Relaxed structures: amorphous SiO2/HfO2 with an oxide layer of 50% In and 50% P

Each slab has the added oxide between SiO2 below and HfO2 above. Learned potentials melted, quenched and relaxed it. DFT then relaxed only its middle, for up to 12 steps.

A slab (Hf24In4O112P4Si24), relaxed in r2SCAN:
168
Lattice="10.5 0 0 0 10.5 0 0 0 30" pbc="T T F"
O 0.84 8.941 5.372
O 9.098 7.178 5.614
O 3.725 9.862 5.635
O 5.346 7.885 5.691
O 6.382 10.398 5.826
O 1.665 0.791 5.939
O 8.989 4.465 5.877
O 8.192 1.866 6.032
O 2.261 3.598 6.103
O 4.191 5.452 6.067
O 6.791 5.821 6.092
Si 2.143 9.735 6.076
Si 9.937 8.491 6.151
O 8.937 9.77 6.241
Si 5.168 9.394 6.259
Si 8.383 5.905 6.361
Si 7.77 0.373 6.54
Si 5.375 6.476 6.49
Si 1.586 2.216 6.701
Si 9.028 3.075 6.728
O 0.037 2.566 6.907
Si 2.922 4.879 6.895
O 1.899 6.135 7.134
O 2.336 8.826 7.437
O 10.449 7.977 7.606
Si 1.474 7.513 7.914
O 5.347 9.317 7.887
O 8.534 5.994 7.986
O 7.542 0.557 8.135
O 2.355 1.893 8.087
O 5.153 6.781 8.087
O 8.458 3.424 8.226
O 3.437 4.273 8.326
Si 5.214 8.133 9.002
Si 2.932 2.97 9.141
Si 8.52 4.809 9.097
O 1.69 7.251 9.47
Si 7.661 0.84 9.751
O 3.933 8.631 9.818
O 4.158 2.357 10.017
O 9.861 4.817 10.012
O 6.382 7.764 10.037
O 1.731 3.344 10.143
O 9.217 0.593 10.154
O 7.292 5.01 10.175
O 6.749 10.215 10.546
O 7.129 2.129 10.566
Si 1.929 6.999 11.038
Si 6.626 8.798 11.255
Si 3.689 9.244 11.279
O 3.385 0.281 11.367
O 3.099 5.935 11.384
Si 4.066 1.747 11.523
Si 10.17 5.197 11.572
O 0.492 6.575 11.611
Si 9.784 0.728 11.696
O 0.689 1.487 11.742
Si 1.48 2.9 11.685
Si 7.23 5.105 11.806
O 2.44 8.382 11.823
O 7.903 8.267 12.059
O 5.125 8.807 12.075
O 5.428 1.53 12.334
O 2.971 2.664 12.334
O 0.565 4.068 12.331
O 8.749 5.33 12.324
Si 7.068 2.027 12.35
O 10.019 9.764 12.384
O 6.717 3.685 12.494
O 6.21 6.104 12.525
O 8.645 1.476 12.562
In 4.334 6.723 12.748
Si 9.043 8.722 13.135
O 9.878 7.554 13.774
O 7.025 1.909 14.141
O 8.036 9.463 14.239
O 3.425 7.438 14.384
In 5.746 3.376 14.601
O 9.912 1.795 15.133
O 4.166 2.582 15.39
O 1.827 1.058 15.469
O 8.593 5.666 15.733
In 10.255 7.053 15.652
P 7.784 9.066 15.735
P 3.321 8.04 15.798
O 3.739 9.528 15.78
O 6.765 7.943 15.879
In 8.072 1.711 16.003
P 0.596 1.682 16.101
O 7.117 3.761 16.292
O 1.856 7.846 16.257
O 9.139 8.729 16.328
O 7.127 10.345 16.328
Hf 3.672 1.019 16.453
O 0.951 3.095 16.601
O 4.249 7.196 16.707
P 8.05 4.886 16.888
O 0.534 5.921 17.121
O 0.127 0.761 17.256
O 5.091 1.458 17.82
O 9.076 4.233 17.84
Hf 5.967 7.519 17.816
O 7.269 5.763 17.939
O 7.954 1.549 18.127
O 2.6 1.421 18.174
O 5.045 9.224 18.196
Hf 0.934 4.178 18.302
O 2.656 5.336 18.372
O 2.512 8.97 18.439
Hf 1.515 7.146 18.457
O 7.477 8.814 18.493
Hf 6.432 0.176 18.622
O 0.04 8.501 18.839
Hf 1.165 10.456 18.841
O 0.099 2.762 19.386
O 0.128 5.7 19.547
O 4.997 6.967 19.524
O 5.003 3.617 19.68
Hf 3.885 1.952 19.783
Hf 8.727 5.34 19.821
Hf 8.96 1.889 19.862
Hf 3.891 5.192 19.943
Hf 3.895 8.929 19.901
Hf 8.892 8.943 19.898
O 10.121 0.159 20.058
O 5.023 0.247 20.154
O 7.662 0.134 20.341
O 2.518 3.579 20.323
O 2.522 7.188 20.327
O 2.479 0.099 20.399
O 7.92 3.606 20.376
O 8.008 7.1 20.371
O 3.687 1.859 22.012
O 8.936 1.87 22.004
O 3.689 5.365 22.011
O 8.939 5.356 22.004
O 3.685 8.861 22.012
O 8.934 8.858 22.003
O 1.162 1.863 22.198
O 6.409 1.863 22.199
O 1.165 5.364 22.203
O 6.412 5.362 22.197
O 1.159 8.863 22.198
O 6.408 8.863 22.2
Hf 2.279 0.113 22.494
Hf 7.525 0.113 22.487
Hf 2.281 3.613 22.495
Hf 7.532 3.613 22.489
Hf 2.281 7.114 22.496
Hf 7.528 7.113 22.486
Hf 4.947 1.861 23.594
Hf 10.194 1.862 23.588
Hf 4.949 5.361 23.592
Hf 10.194 5.36 23.59
Hf 4.944 8.861 23.595
Hf 10.192 8.861 23.587
O 0.842 0.112 24.016
O 3.653 0.111 23.966
O 6.095 0.112 24.019
O 8.902 0.114 23.952
O 0.846 3.611 24.018
O 3.658 3.614 23.964
O 6.1 3.612 24.017
O 8.905 3.615 23.965
O 0.844 7.114 24.02
O 3.655 7.114 23.968
O 6.098 7.111 24.016
O 8.903 7.11 23.956

A slab (Hf24In4O112P4Si24), relaxed in r2SCAN:
168
Lattice="10.5 0 0 0 10.5 0 0 0 30" pbc="T T F"
O 9.739 0.756 5.334
O 1.187 9.284 5.463
O 8.251 6.157 5.745
O 9.006 8.667 5.662
O 8.738 3.546 5.761
Si 10.173 9.781 5.92
O 2.245 6.961 6.12
O 3.973 8.956 6.063
O 6.047 0.08 6.179
Si 9.345 2.083 6.244
O 5.645 2.652 6.27
O 3.972 4.904 6.27
O 6.487 8.022 6.332
Si 2.411 8.58 6.335
Si 8.047 7.609 6.459
Si 8.325 4.835 6.682
Si 5.438 9.182 6.738
O 3.032 2.526 6.788
O 0.265 2.458 6.91
Si 4.377 3.445 6.902
Si 6.451 1.424 6.982
Si 2.793 5.747 7.049
O 8.058 1.578 7.105
Si 1.647 2.975 7.543
O 1.712 4.614 7.52
O 6.914 4.845 7.529
O 10.213 9.863 7.541
O 9.506 5.06 7.795
O 2.159 9.079 7.871
O 8.411 7.379 8.068
O 3.34 6.514 8.361
O 5.422 9.258 8.381
O 5.941 1.275 8.515
O 4.755 3.789 8.462
O 0.404 7.352 8.464
Si 0.667 8.96 8.485
Si 9.608 6.411 8.693
Si 6.05 4.673 8.91
O 1.731 2.239 8.972
Si 5.8 10.435 9.403
O 5.61 6.064 9.545
Si 4.001 6.205 9.836
O 6.999 3.829 9.932
O 0.418 9.456 10.001
O 7.242 10.255 10.127
O 9.287 6.152 10.233
Si 1.055 2.622 10.425
O 0.335 4.093 10.421
O 4.694 0.068 10.582
O 10.402 1.493 10.633
O 3.872 7.602 10.683
O 3.564 4.968 10.78
Si 0.023 10.483 11.186
Si 9.929 5.113 11.282
Si 7.381 3.513 11.459
Si 7.603 0.294 11.617
O 7.513 1.931 11.704
O 2.019 2.555 11.678
O 9.082 10.212 11.916
O 8.7 4.298 11.976
In 3.784 3.331 12.123
Si 4.82 0.052 12.209
O 6.079 4.131 12.3
O 0.224 6.058 12.333
Si 3.982 7.6 12.279
O 1.211 10.314 12.279
O 6.394 10.233 12.571
O 4.297 1.419 12.822
O 5.275 6.738 12.805
O 3.949 9.192 12.787
O 2.725 6.834 12.908
Si 5.569 5.255 13.387
Si 1.229 6.623 13.454
O 4.279 4.501 14.025
Hf 1.767 9.831 14.032
O 0.946 8.059 14.139
O 1.246 5.412 14.521
O 6.789 5.383 14.462
O 0.223 0.158 14.916
O 8.121 0.116 14.953
O 3.355 10.396 15.3
O 1.928 3.359 15.722
O 6.314 7.48 15.707
P 9.437 0.087 15.772
O 4.649 2.066 15.802
P 1.264 4.717 15.905
P 6.828 6.044 15.876
In 3.968 3.977 16.181
P 4.114 0.746 16.328
In 7.164 9.225 16.252
O 8.236 5.924 16.369
O 10.393 4.793 16.499
O 9.32 9.208 16.526
O 5.768 5.258 16.723
O 2.359 5.502 16.746
O 9.493 1.157 16.847
O 5.403 10.468 16.861
O 3.186 1.006 17.529
Hf 9.296 5.559 18.214
O 4.011 4.039 18.446
O 0.538 6.732 18.435
O 7.364 9.276 18.432
O 7.405 6.702 18.549
In 9.344 10.484 18.643
O 7.647 4.211 18.712
O 4.049 6.607 18.725
O 0.697 9.334 18.651
O 0.485 4.29 18.867
Hf 5.821 5.536 18.946
Hf 2.177 5.584 18.882
Hf 5.871 0.041 19.047
O 4.03 9.545 18.981
Hf 2.156 0.123 19.128
O 7.753 1.159 19.334
O 0.339 1.259 19.336
O 5.472 1.777 19.89
Hf 0.436 7.974 20.142
Hf 7.463 2.905 20.182
Hf 4.003 3.048 20.221
O 9.265 6.714 20.171
Hf 7.596 7.946 20.171
O 2.536 1.736 20.279
Hf 0.641 2.933 20.265
Hf 4.008 7.99 20.252
O 2.209 6.932 20.402
O 5.808 6.906 20.485
O 5.774 4.221 20.642
O 9.242 9.297 20.605
O 2.335 4.28 20.659
O 5.928 9.431 20.701
O 9.271 3.601 20.759
O 2.239 9.408 20.756
O 0.522 2.948 22.361
O 4.047 2.949 22.364
O 7.535 2.946 22.367
O 0.537 8.199 22.359
O 4.057 8.201 22.357
O 7.547 8.198 22.362
O 0.538 0.227 22.552
O 4.043 0.228 22.55
O 7.541 0.228 22.559
O 0.539 5.474 22.559
O 4.045 5.475 22.56
O 7.541 5.477 22.565
Hf 2.29 4.368 22.844
Hf 2.291 9.617 22.837
Hf 5.793 9.613 22.841
Hf 9.289 9.613 22.843
Hf 5.793 4.363 22.853
Hf 9.287 4.362 22.85
Hf 0.534 1.7 23.944
Hf 4.039 1.699 23.945
Hf 0.543 6.951 23.945
Hf 4.048 6.954 23.945
Hf 7.537 1.7 23.952
Hf 7.545 6.953 23.952
O 2.282 2.998 24.311
O 5.787 2.996 24.33
O 9.281 2.997 24.328
O 5.798 8.25 24.32
O 9.294 8.249 24.322
O 2.298 8.252 24.308
O 2.288 0.559 24.362
O 5.785 0.553 24.368
O 9.29 0.553 24.37
O 2.294 5.812 24.368
O 5.792 5.808 24.376
O 9.296 5.806 24.374

A slab (Hf24In4O112P4Si24), relaxed in r2SCAN:
168
Lattice="10.5 0 0 0 10.5 0 0 0 30" pbc="T T F"
O 8.508 2.124 5.485
O 2.84 7.321 5.535
O 8 7.351 5.496
O 0.157 7.94 5.453
O 0.565 1.267 5.64
O 2.162 9.77 5.649
O 5.884 2.443 5.725
O 5.411 6.386 5.7
O 3.276 1.653 5.856
O 7.429 4.682 5.853
O 9.048 9.944 5.851
Si 1.643 8.293 6.032
Si 9.534 1 6.118
Si 9.2 8.319 6.102
Si 7.337 3.072 6.159
Si 6.974 6.236 6.172
Si 1.981 0.748 6.265
Si 3.934 6.487 6.394
O 3.195 5.057 6.62
Si 4.66 1.943 6.674
O 4.979 0.571 7.49
O 1.437 8.235 7.629
O 9.583 1.3 7.721
O 9.196 7.953 7.705
O 7.467 2.858 7.767
O 4.41 3.12 7.764
O 7.012 6.582 7.773
O 4.149 7.168 7.836
O 1.915 0.639 7.91
Si 3.121 4.091 7.907
O 1.792 3.168 8.039
O 7.395 0.229 8.337
Si 8.22 1.629 8.525
Si 5.835 0.018 8.743
Si 8.152 7.243 8.733
Si 1.863 1.843 9.002
O 5.555 8.955 9.023
O 2.864 4.999 9.241
O 8.892 5.853 9.213
Si 1.578 8.308 9.217
Si 4.466 7.797 9.276
O 1.025 6.861 9.633
O 3.096 8.52 9.74
O 3.198 2.003 9.923
O 8.474 1.95 10.04
O 5.678 0.861 10.125
O 0.652 1.788 10.051
O 7.864 8.04 10.106
O 0.725 9.357 10.103
Si 1.671 5.538 10.229
O 4.87 6.673 10.407
O 0.368 4.62 10.527
Si 9.38 5.318 10.644
O 8.28 4.281 11.226
O 4.341 4.082 11.262
Si 3.493 2.688 11.378
Si 8.348 2.691 11.454
Si 4.143 5.674 11.476
O 2.54 5.928 11.542
O 9.482 6.584 11.638
Si 8.469 7.855 11.64
Si 5.819 1.031 11.747
Si 0.697 1.951 11.674
Si 0.445 9.507 11.689
O 9.398 9.172 11.96
O 7.031 2.081 12.146
O 2.015 2.84 12.059
O 0.886 0.443 12.231
O 4.424 1.719 12.246
O 9.757 2.432 12.224
O 5.963 10.157 12.489
O 1.421 8.505 12.598
O 7.387 7.641 12.775
O 4.688 6.013 13.001
O 3.38 7.849 13.997
In 6.92 9.189 13.952
P 1.934 8.496 14.06
O 0.043 4.64 14.23
P 3.899 6.346 14.302
O 2.684 5.484 14.475
O 0.76 2.165 14.574
O 2.158 9.884 14.593
O 8.493 10.254 14.726
O 1.031 7.654 14.923
P 10.406 3.374 15.059
O 8.941 2.879 15.165
O 4.868 6.377 15.445
O 5.762 9.061 15.644
Hf 0.99 5.761 15.81
In 1.684 0.906 15.887
Hf 8.699 1.076 16.011
O 0.448 3.8 16.445
In 5.202 0.13 16.896
O 10.418 0.838 17.042
O 9.95 6.497 16.954
In 5.786 7.412 17.035
O 3.255 0.825 17.131
O 2.433 5.743 17.098
O 7.14 0.911 17.168
O 7.466 6.225 17.166
P 8.777 6.446 17.936
O 5.431 9.101 18.261
O 8.629 7.823 18.65
O 2.048 8.173 18.683
O 5.183 1.415 18.816
O 1.703 2.637 18.801
O 8.642 2.582 18.756
Hf 2.737 6.354 18.883
Hf 10.434 1.549 18.998
O 9.037 5.369 18.994
O 4.892 6.761 18.962
Hf 7.114 1.185 19.341
Hf 3.243 1.267 19.313
O 9.042 0.099 19.547
O 1.295 0.26 19.677
O 1.19 5.565 19.84
O 3.609 4.793 20.103
O 6.782 4.788 20.203
Hf 5.147 8.803 20.202
Hf 8.508 3.887 20.318
O 3.605 10.082 20.348
Hf 8.538 8.843 20.371
Hf 1.755 8.987 20.401
O 6.768 10.034 20.432
Hf 1.795 3.837 20.459
Hf 5.244 5.689 20.701
O 10.397 2.809 20.783
O 3.248 2.38 20.939
O 7.194 2.383 20.902
O 6.727 7.535 20.924
O 3.487 7.562 20.94
O 10.398 8.195 20.902
O 8.659 3.799 22.549
O 8.656 9.05 22.55
O 5.159 9.054 22.549
O 1.661 3.798 22.554
O 5.158 3.805 22.551
O 1.662 9.047 22.553
O 1.659 1.269 22.745
O 5.158 1.277 22.744
O 8.66 1.272 22.745
O 1.659 6.519 22.747
O 8.659 6.522 22.74
O 5.159 6.527 22.75
Hf 3.408 2.39 23.035
Hf 6.909 2.391 23.032
Hf 10.41 2.386 23.035
Hf 3.407 7.639 23.037
Hf 6.91 7.641 23.033
Hf 10.409 7.636 23.032
Hf 1.658 5.05 24.138
Hf 5.158 5.053 24.138
Hf 8.658 5.052 24.132
Hf 1.658 10.3 24.137
Hf 5.158 10.304 24.134
Hf 8.657 10.301 24.135
O 3.41 3.758 24.51
O 6.909 3.758 24.506
O 10.409 3.756 24.506
O 3.41 9.008 24.51
O 6.909 9.008 24.508
O 10.407 9.006 24.504
O 3.408 0.949 24.561
O 10.408 0.948 24.564
O 6.907 0.951 24.558
O 3.406 6.199 24.565
O 6.912 6.201 24.56
O 10.406 6.199 24.561

A slab (Hf24In4O112P4Si24), relaxed in r2SCAN:
168
Lattice="10.5 0 0 0 10.5 0 0 0 30" pbc="T T F"
O 2.934 7.616 5.229
O 2.021 5.082 5.383
O 2.283 10.496 5.597
O 10.009 3.853 5.748
O 4.697 5.555 5.787
Si 3.159 6.142 5.913
O 1.854 2.555 6.003
O 7.084 4.106 6.003
Si 2.674 8.983 6.111
Si 1.091 3.98 6.181
O 6.705 0.15 6.362
Si 2.622 1.268 6.581
O 4.266 1.364 6.569
Si 8.585 3.684 6.594
O 9.384 10.019 6.558
Si 6.032 5.204 6.677
O 4.204 9.258 6.688
O 8.49 2.088 6.938
O 6.965 6.523 6.931
O 1.292 8.655 6.942
Si 5.177 0.056 6.968
Si 8.154 0.487 7.089
O 9.471 7.399 7.161
Si 10.236 8.835 7.354
O 2.877 6.383 7.5
O 1.141 4.42 7.747
O 8.774 4.814 7.775
Si 8.352 6.4 7.793
O 2.164 1.002 8.141
O 5.543 4.683 8.151
O 5.476 10.496 8.531
Si 2.068 5.465 8.563
O 8.065 0.122 8.667
O 10.206 9.215 8.934
O 7.992 6.892 9.283
O 3.217 4.645 9.388
O 1.166 6.32 9.603
Si 2.684 1.017 9.654
Si 4.817 4.799 9.658
O 4.169 1.669 9.797
Si 9.106 10.079 9.759
Si 4.79 0.117 9.946
O 3.253 10.008 10.083
O 5.013 6.181 10.531
O 9.645 0.852 10.583
O 1.594 1.728 10.56
O 5.349 3.71 10.755
Si 8.273 7.438 10.776
O 8.542 9.03 10.828
O 5.967 10.066 10.892
Si 0.666 6.446 11.143
O 9.577 6.633 11.29
Si 0.381 1.269 11.512
O 7.026 7.231 11.74
O 1.362 7.768 11.811
O 6.975 1.966 11.892
O 1.048 5.065 11.894
Si 5.509 2.705 12.003
Si 5.535 6.695 12.005
Si 6.296 0.473 12.2
O 4.778 1.201 12.307
O 0.888 10.454 12.309
O 0.044 2.568 12.418
O 4.468 7.92 12.507
Si 1.226 8.991 12.848
Si 1.004 3.798 12.881
O 2.485 3.19 13.016
O 5.591 5.762 13.269
O 7.046 10.121 13.281
O 5.036 3.328 13.43
O 2.649 9.128 13.667
O 10.484 8.636 13.84
P 3.922 8.249 13.929
Si 3.628 2.903 14.122
O 0.485 4.377 14.311
O 3.388 6.995 14.679
O 4.931 8.939 14.808
O 3.363 1.579 15.01
In 5.081 5.427 15.205
O 9.254 6.952 15.185
P 9.834 8.335 15.222
In 6.822 10.157 15.246
O 6.555 1.73 15.383
O 3.532 3.998 15.36
O 8.858 9.422 15.662
P 0.382 4.256 15.867
O 6.65 4.171 15.979
O 9.417 4.336 16.215
O 6.475 6.804 16.204
O 0.549 8.473 16.233
O 0.999 2.907 16.279
P 6.532 2.731 16.518
O 1.159 5.386 16.515
In 2.26 7.1 16.61
Hf 2.914 2.448 16.767
Hf 8.211 5.882 16.859
O 4.078 5.97 17.212
O 3.464 8.726 17.235
O 6.214 9.826 17.166
O 5.121 2.656 17.265
Hf 5.362 7.922 17.418
O 7.608 2.415 17.549
O 9.197 7.233 17.907
O 3.257 0.963 18.08
Hf 10.239 8.819 18.242
O 7.657 4.963 18.477
O 2.77 3.595 18.664
O 1.472 7.578 18.669
O 6.754 8.089 18.844
O 9.054 10.37 18.794
Hf 7.122 10.16 19.012
O 1.176 10.255 19.028
O 10.072 3.393 19.081
Hf 2.994 9.421 19.061
Hf 3.858 5.295 19.159
Hf 4.618 1.924 19.253
O 4.372 7.323 19.284
Hf 8.132 3.322 19.414
O 6.577 1.554 19.697
O 5.171 3.978 19.821
O 4.775 10.231 19.794
Hf 0.969 3.794 20.34
O 10.185 8.681 20.387
O 2.352 5.427 20.57
Hf 0.834 7.098 20.616
Hf 0.061 0.335 20.68
In 5.877 7.669 20.681
O 9.094 1.761 20.921
O 1.46 1.888 20.905
O 10.269 5.433 20.913
O 2.602 8.544 20.916
O 7.114 9.565 20.948
O 7.542 4.397 21.143
O 4.254 1.863 21.171
Hf 5.642 0.321 21.845
O 4.723 5.887 21.809
Hf 5.666 3.967 21.878
O 7.178 7.098 22.192
O 5.111 8.625 22.421
O 1.583 10.434 22.42
O 6.463 2.213 22.454
O 1.219 3.789 22.545
O 9.594 10.409 22.543
O 1.437 7.049 22.56
Hf 2.795 1.797 22.682
Hf 8.401 1.654 22.834
O 3.843 3.616 22.834
Hf 8.434 5.477 22.799
O 9.48 7.267 22.797
Hf 2.738 5.41 22.859
Hf 3.026 8.834 22.868
O 9.089 3.573 23.039
O 4.022 0.258 23.106
O 7.094 0.07 23.203
Hf 8.097 8.777 23.205
O 6.525 4.99 23.579
Hf 5.651 6.854 23.658
O 3.656 7 23.92
Hf 0.402 0.007 24.133
Hf 0.226 3.622 24.239
O 1.614 1.839 24.345
Hf 0.341 7.16 24.258
O 9.61 1.657 24.527
O 1.695 8.885 24.498
O 1.607 5.264 24.568
O 9.63 5.448 24.58
O 6.927 7.98 24.61
O 9.668 8.917 24.683

A slab (Hf24In4O112P4Si24), relaxed in r2SCAN:
168
Lattice="10.5 0 0 0 10.5 0 0 0 30" pbc="T T F"
O 0.076 7.246 5.313
O 2.615 6.814 5.489
O 7.717 6.801 5.842
O 3.907 4.44 5.893
O 5.443 2.107 5.98
O 6.523 4.466 6.03
O 1.752 9.341 5.955
O 3.986 0.092 6.139
O 5.176 6.732 6.131
Si 1.427 7.761 6.064
Si 9.23 7.217 6.242
Si 3.738 6.014 6.321
O 6.92 10.473 6.325
O 9.103 8.836 6.428
Si 5.208 3.607 6.456
Si 6.545 5.991 6.598
Si 5.449 0.635 6.659
Si 2.524 10.424 6.886
O 1.488 1.186 7.112
Si 8.323 10.082 7.096
O 9.348 0.839 7.298
O 10.342 3.313 7.326
O 9.539 5.99 7.286
O 1.266 7.563 7.681
Si 0.108 1.765 7.807
O 3.376 6.123 7.906
O 5.057 3.62 8.073
Si 10.142 4.735 8.107
O 6.45 5.825 8.249
O 5.37 0.556 8.278
O 2.964 9.984 8.405
O 7.96 9.428 8.522
O 1.083 5.178 8.717
Si 2.001 6.512 8.677
Si 5.653 4.68 9.136
Si 4.172 0.146 9.284
O 9.084 4.485 9.301
O 0.064 1.718 9.438
O 3.608 1.467 10
O 4.562 5.373 10.12
O 2.283 7.248 10.09
Si 8.114 9.197 10.102
O 6.447 3.679 10.177
O 4.748 9.552 10.298
O 6.985 8.085 10.655
O 9.559 8.819 10.722
O 7.27 10.431 10.822
Si 9.367 4.786 10.863
Si 0.038 2.046 11.045
O 9.915 6.28 10.998
Si 6.087 9.354 11.171
O 10.414 3.645 11.33
Si 3.021 1.962 11.42
O 3.25 3.545 11.519
O 1.474 1.585 11.605
Si 4.12 4.91 11.621
Si 2.458 7.464 11.699
Si 6.762 3.824 11.779
O 8.058 4.769 11.771
Si 9.992 7.66 11.809
O 9.384 1.293 11.882
O 3.279 6.163 12.226
O 3.112 8.853 12.249
O 1 7.695 12.327
O 3.775 1.016 12.518
O 5.473 4.557 12.453
O 7.157 2.5 12.615
O 5.532 9.428 12.687
Si 3.991 9.969 12.989
Si 8.34 1.479 13.156
O 9.126 7.851 13.16
O 7.708 0.153 13.747
O 8.527 5.657 14.153
O 2.924 3.315 14.312
O 9.251 2.135 14.388
P 8.432 7.149 14.395
O 7.002 7.653 14.36
O 0.851 4.723 14.567
O 4.091 10.143 14.585
In 6.359 9.581 14.856
In 9.479 4.081 15.09
P 2.233 4.41 15.138
O 3.03 5.728 15.13
In 3.233 1.492 15.29
O 1.389 0.727 15.462
O 9.113 7.562 15.707
Hf 10.168 1.085 16.219
O 5.961 5.304 16.303
O 5.33 8.316 16.355
O 4.65 2.404 16.465
In 4.239 6.554 16.523
O 8.921 10.104 16.5
O 5.903 0.281 16.58
O 2.117 3.859 16.584
O 7.214 2.477 16.676
O 8.503 4.987 16.74
O 9.995 2.954 16.9
P 5.942 1.798 17.021
P 7.131 5.47 17.208
Hf 8.835 8.479 17.584
O 7.288 6.945 17.695
O 0.501 0.439 18.135
O 3.406 8.05 18.087
O 0.257 8.199 18.139
Hf 5.227 9.261 18.079
O 3.575 0.024 18.259
O 3.592 5.534 18.252
O 0.23 5.428 18.357
O 7.256 9.636 18.54
O 5.78 1.667 18.603
Hf 9.229 3.944 18.566
Hf 2.028 4.25 18.587
O 7.083 4.746 18.597
Hf 1.87 9.301 18.658
O 8.623 2.163 19.366
O 3.21 2.907 19.383
O 0.461 3.127 19.436
O 8.807 7.648 19.648
O 5.506 7.793 19.553
Hf 7.307 0.684 19.82
Hf 3.81 1.202 19.87
Hf 0.035 1.268 19.894
Hf 7.089 6.452 19.924
Hf 3.72 6.702 19.887
Hf 0.137 6.758 19.854
O 1.892 7.954 20.147
O 1.946 0.226 20.305
O 8.969 5.199 20.343
O 1.999 5.388 20.346
O 5.436 0.023 20.419
O 9.073 10.421 20.436
O 5.365 5.454 20.471
O 0.208 1.238 22.037
O 3.698 1.238 22.036
O 7.205 1.233 22.034
O 0.211 6.485 22.018
O 3.694 6.486 22.019
O 7.204 6.48 22.015
O 0.206 3.956 22.229
O 3.706 3.957 22.23
O 7.206 3.951 22.22
O 0.209 9.21 22.219
O 3.704 9.21 22.22
O 7.206 9.206 22.213
Hf 1.956 5.073 22.508
Hf 5.457 5.067 22.503
Hf 8.956 5.067 22.503
Hf 1.956 10.329 22.517
Hf 5.456 10.323 22.512
Hf 8.957 10.323 22.512
Hf 0.206 2.486 23.624
Hf 3.706 2.487 23.623
Hf 7.206 2.484 23.62
Hf 0.208 7.733 23.604
Hf 3.704 7.735 23.605
Hf 7.206 7.732 23.599
O 1.955 1.191 23.999
O 5.456 1.188 23.989
O 8.956 1.186 23.992
O 1.956 3.635 24.042
O 5.459 3.633 24.042
O 8.952 3.631 24.041
O 1.954 6.441 23.983
O 5.454 6.439 23.97
O 8.957 6.436 23.971
O 1.956 8.883 24.036
O 5.458 8.879 24.031
O 8.955 8.876 24.029
